Relaxed structures from a DFT study of these cases:
- the reaction In* + F* + HCOOH(g) → In(HCOO)* + HF(g) at a top In atom (originally bonded to 6 F) on InF3(01-12)
- the reaction In(HCOO)* + 2 F* → In vacancy + InF2(HCOO)(g) at a top In atom (originally bonded to 6 F) on InF3(01-12)
- the reaction In* + 3 F* → In vacancy + InF3(g) at a top In atom (originally bonded to 6 F) on InF3(01-12)
- the reaction In* + 3 F* + HCOOH(g) → In vacancy + InF2(HCOO)(g) + HF(g) at a top In atom (originally bonded to 6 F) on InF3(01-12)
- the vacancy left by removing a top In atom (originally bonded to 6 F) and 3 F on InF3(01-12)
- the etch reaction InF3(s) + HCOOH(g) → InF2(HCOO)(g) + HF(g) of bulk InF3 (R-3c)
- a top In atom (originally bonded to 6 F) carrying 1 HCOO (the surface has 1 F fewer) on InF3(01-12)

They can include metastable forms and reference structures, such as a clean host or a free molecule. Learned potentials proposed many of the starting structures, and made any amorphous part.

A slab (CF71HIn24O2), relaxed in r2SCAN+rVV10 with the first 24 atoms held:
99
Lattice="11.4597 0 0 5.7299 10.2496 0 0 0 30" pbc="T T F"
F 4.925 1.24 6.003
F 10.655 1.24 6.003
F 7.801 6.435 6
F 13.531 6.436 6
F 10.554 8.828 6.565
F 16.284 8.828 6.565
F 7.689 9.105 6.56
F 13.419 9.105 6.56
F 5.389 3.709 6.727
F 11.118 3.709 6.727
F 2.524 3.971 6.723
F 8.254 3.971 6.723
In 0.406 0.037 7.272
In 6.136 0.037 7.272
F 1.966 1.437 7.312
F 7.696 1.437 7.312
In 3.796 2.465 7.317
In 9.526 2.465 7.317
In 6.662 5.218 7.319
In 12.392 5.218 7.319
F 4.825 6.239 7.313
F 10.555 6.239 7.314
In 9 7.645 7.278
In 14.73 7.645 7.277
F 4.722 0.989 8.479
F 10.468 1.001 8.486
F 7.557 6.722 8.462
F 13.281 6.725 8.459
F 9.619 8.374 9.131
F 15.361 8.371 9.124
F 6.771 9.581 9.131
F 12.484 9.577 9.125
F 3.721 3.343 9.196
F 9.442 3.337 9.199
F 6.61 4.32 9.194
F 12.355 4.299 9.184
F 5.85 6.787 10.54
F 11.574 6.759 10.521
F 2.999 0.88 10.589
F 8.737 0.864 10.615
F 8.772 5.93 10.633
F 14.52 5.908 10.6
F 5.961 1.763 10.683
F 11.677 1.755 10.741
In 4.096 2.559 11.098
In 9.812 2.564 11.108
In 6.928 5.113 11.11
In 12.678 5.097 11.093
In 9.804 7.652 11.089
In 15.512 7.652 11.091
In 6.946 10.232 11.111
In 12.661 10.236 11.101
F 13.642 8.453 11.464
F 5.089 4.299 11.591
F 10.819 4.309 11.563
F 7.991 8.513 11.595
F 16.607 9.342 11.577
F 10.858 9.36 11.61
F 2.322 3.446 11.686
F 8.037 3.46 11.67
F 4.3 1.797 13.036
F 7.23 5.909 13.022
F 13.008 5.867 13.009
F 4.387 6.824 12.982
F 10.162 6.9 13.005
F 1.441 0.649 13.082
F 7.112 0.672 13.063
F 9.927 1.869 13.082
F 12.023 3.453 13.717
F 14.88 9.203 13.673
F 6.358 3.483 13.751
F 9.177 9.214 14.1
F 12.092 8.62 14.698
F 6.115 8.734 14.675
F 3.416 3.956 14.804
In 4.915 2.497 14.893
In 10.544 2.613 14.927
F 9.062 4.074 14.949
In 13.021 4.894 14.852
In 7.19 5.03 14.903
In 10.235 7.645 14.933
In 4.315 7.713 14.855
In 13.485 10.157 14.888
In 7.589 10.196 14.985
F 11.39 6.044 15.451
F 5.602 6.242 15.532
F 14.224 6.449 15.492
F 8.439 6.604 15.461
F 6.12 0.969 15.632
F 11.695 1.046 15.624
F 3.29 1.389 15.6
F 8.932 1.462 15.609
F 6.089 3.73 16.193
F 11.908 3.661 16.193
F 14.705 8.978 16.17
O 10.038 8.458 16.881
O 7.963 9.362 16.9
C 9.01 8.922 17.435
H 9.03 8.943 18.533

A slab (CF71HIn24O2), relaxed in r2SCAN+rVV10 with the first 24 atoms held:
99
Lattice="11.4597 0 0 5.7299 10.2496 0 0 0 30" pbc="T T F"
F 4.925 1.24 6.003
F 10.655 1.24 6.003
F 7.801 6.435 6
F 13.531 6.436 6
F 10.554 8.828 6.565
F 16.284 8.828 6.565
F 7.689 9.105 6.56
F 13.419 9.105 6.56
F 5.389 3.709 6.727
F 11.118 3.709 6.727
F 2.524 3.971 6.723
F 8.254 3.971 6.723
In 0.406 0.037 7.272
In 6.136 0.037 7.272
F 1.966 1.437 7.312
F 7.696 1.437 7.312
In 3.796 2.465 7.317
In 9.526 2.465 7.317
In 6.662 5.218 7.319
In 12.392 5.218 7.319
F 4.825 6.239 7.313
F 10.555 6.239 7.314
In 9 7.645 7.278
In 14.73 7.645 7.277
F 4.722 0.988 8.481
F 10.472 1.018 8.491
F 7.559 6.719 8.464
F 13.292 6.716 8.462
F 9.641 8.366 9.121
F 15.355 8.38 9.121
F 12.489 9.566 9.118
F 3.707 3.323 9.206
F 9.434 3.345 9.194
F 6.615 4.294 9.18
F 12.352 4.292 9.184
F 6.761 9.629 9.153
F 5.822 6.741 10.495
F 11.572 6.739 10.497
F 8.731 0.848 10.601
F 8.789 5.883 10.609
F 14.512 5.893 10.607
F 3.013 0.845 10.652
F 5.951 1.742 10.698
F 11.682 1.73 10.789
In 4.09 2.549 11.11
In 9.808 2.547 11.082
In 6.934 5.097 11.088
In 12.669 5.087 11.097
In 9.795 7.623 11.075
In 15.513 7.636 11.075
In 12.66 10.216 11.094
In 6.953 10.21 11.177
F 7.924 8.407 11.451
F 13.65 8.441 11.474
F 5.091 4.289 11.577
F 10.819 4.281 11.565
F 10.872 9.314 11.599
F 16.601 9.317 11.598
F 2.317 3.441 11.695
F 8.036 3.442 11.671
F 7.216 5.913 12.995
F 13.004 5.884 13.01
F 4.395 6.838 12.982
F 10.215 6.801 12.956
F 7.106 0.653 13.059
F 4.282 1.819 13.064
F 9.918 1.85 13.063
F 1.44 0.538 13.178
F 6.318 3.496 13.746
F 12.025 3.497 13.724
F 9.109 9.093 13.717
F 14.871 9.218 13.69
In 4.332 7.734 14.848
In 10.169 7.676 14.831
F 6.183 8.681 14.764
F 12.03 8.674 14.777
In 4.884 2.534 14.918
In 10.514 2.654 14.871
F 3.365 3.988 14.888
F 9.034 4.087 14.882
In 7.16 5.04 14.879
In 12.982 4.961 14.872
In 13.472 10.178 14.897
In 7.804 10.016 15.06
F 8.432 6.582 15.412
F 11.361 6.149 15.484
F 5.554 6.214 15.523
F 14.189 6.528 15.481
F 6.131 1.021 15.629
O 11.708 1.073 15.634
F 3.284 1.397 15.605
F 8.923 1.488 15.623
F 6.09 3.745 16.198
F 11.833 3.735 16.196
F 9.306 8.946 16.209
F 14.766 9.043 16.178
C 11.756 0.63 16.845
O 6.906 10.073 17.15
H 11.007 0.971 17.567

A slab (CF71HIn24O2), relaxed in r2SCAN+rVV10 with the first 24 atoms held:
99
Lattice="11.4597 0 0 5.7299 10.2496 0 0 0 30" pbc="T T F"
F 4.925 1.24 6.003
F 10.655 1.24 6.003
F 7.801 6.435 6
F 13.531 6.436 6
F 10.554 8.828 6.565
F 16.284 8.828 6.565
F 7.689 9.105 6.56
F 13.419 9.105 6.56
F 5.389 3.709 6.727
F 11.118 3.709 6.727
F 2.524 3.971 6.723
F 8.254 3.971 6.723
In 0.406 0.037 7.272
In 6.136 0.037 7.272
F 1.966 1.437 7.312
F 7.696 1.437 7.312
In 3.796 2.465 7.317
In 9.526 2.465 7.317
In 6.662 5.218 7.319
In 12.392 5.218 7.319
F 4.825 6.239 7.313
F 10.555 6.239 7.314
In 9 7.645 7.278
In 14.73 7.645 7.277
F 4.716 0.97 8.474
F 10.463 0.995 8.484
F 7.553 6.724 8.461
F 13.287 6.72 8.462
F 9.627 8.377 9.125
F 15.358 8.378 9.12
F 6.784 9.58 9.114
F 12.498 9.576 9.122
F 3.712 3.269 9.24
F 9.443 3.334 9.201
F 6.632 4.302 9.183
F 12.345 4.301 9.184
F 5.838 6.772 10.508
F 11.562 6.762 10.508
F 8.728 0.877 10.6
F 8.8 5.907 10.597
F 14.509 5.904 10.605
F 3.028 0.858 10.719
F 5.936 1.752 10.736
F 11.68 1.761 10.714
In 9.811 2.564 11.11
In 6.948 5.119 11.085
In 12.663 5.107 11.089
In 15.512 7.643 11.077
In 9.787 7.651 11.085
In 6.93 10.229 11.084
In 12.665 10.231 11.096
In 4.094 2.57 11.203
F 7.919 8.453 11.473
F 13.654 8.455 11.479
F 5.095 4.336 11.554
F 10.817 4.303 11.577
F 10.878 9.333 11.604
F 16.59 9.342 11.567
F 2.301 3.463 11.704
F 8.04 3.465 11.696
F 12.958 5.925 13
F 7.307 5.966 12.971
F 4.392 6.858 12.983
F 10.172 6.882 12.996
F 1.308 0.598 13.08
F 7.137 0.637 13.066
F 9.968 1.808 13.061
F 4.298 1.929 13.195
F 12.04 3.472 13.72
F 6.275 3.593 13.746
F 9.116 9.197 13.709
F 14.876 9.2 13.726
F 3.324 4.055 14.785
F 9.169 4.059 14.781
In 7.301 5.046 14.831
In 10.603 2.547 14.9
In 12.922 4.99 14.852
In 15.751 7.684 14.883
In 10.113 7.763 14.873
F 6.158 8.646 14.903
F 11.95 8.745 14.888
In 7.645 10.071 14.892
In 13.475 10.192 14.922
In 4.939 2.71 15.076
F 5.559 6.141 15.411
F 11.319 6.199 15.484
F 14.139 6.518 15.522
F 8.489 6.582 15.479
F 11.785 0.991 15.638
F 6.149 1.078 15.618
O 3.109 1.403 15.648
F 8.99 1.456 15.628
F 11.883 3.694 16.191
F 6.432 3.795 16.228
F 8.982 8.996 16.197
F 14.693 8.99 16.195
C 3.155 1.848 16.858
O 4.039 2.65 17.164
H 2.402 1.512 17.578
